Relaxed structures: Pd3In with Sb on 3 of 6 In sites

The cell and atoms relaxed within their starting symmetry. The learned potential PET-MAD chose the sites of any additives.

The crystal (In3Pd18Sb3), relaxed in r2SCAN:
{"group": "Fmm2", "cell": {"a": 5.737, "b": 17.367, "c": 15.518}, "sites": [["In", "4a", 0, 0, 0.2059], ["In", "8c", 0, 0.1694, 0.9602], ["Pd", "4a", 0, 0, 0.7098], ["Pd", "4a", 0, 0, 0.9586], ["Pd", "8b", 0.25, 0.25, 0.0895], ["Pd", "8b", 0.25, 0.25, 0.3271], ["Pd", "8c", 0, 0.1603, 0.2078], ["Pd", "8c", 0, 0.1719, 0.458], ["Pd", "16e", 0.2472, 0.0833, 0.5806], ["Pd", "16e", 0.2493, 0.0833, 0.336], ["Sb", "4a", 0, 0, 0.4597], ["Sb", "8c", 0, 0.1622, 0.7072]]}
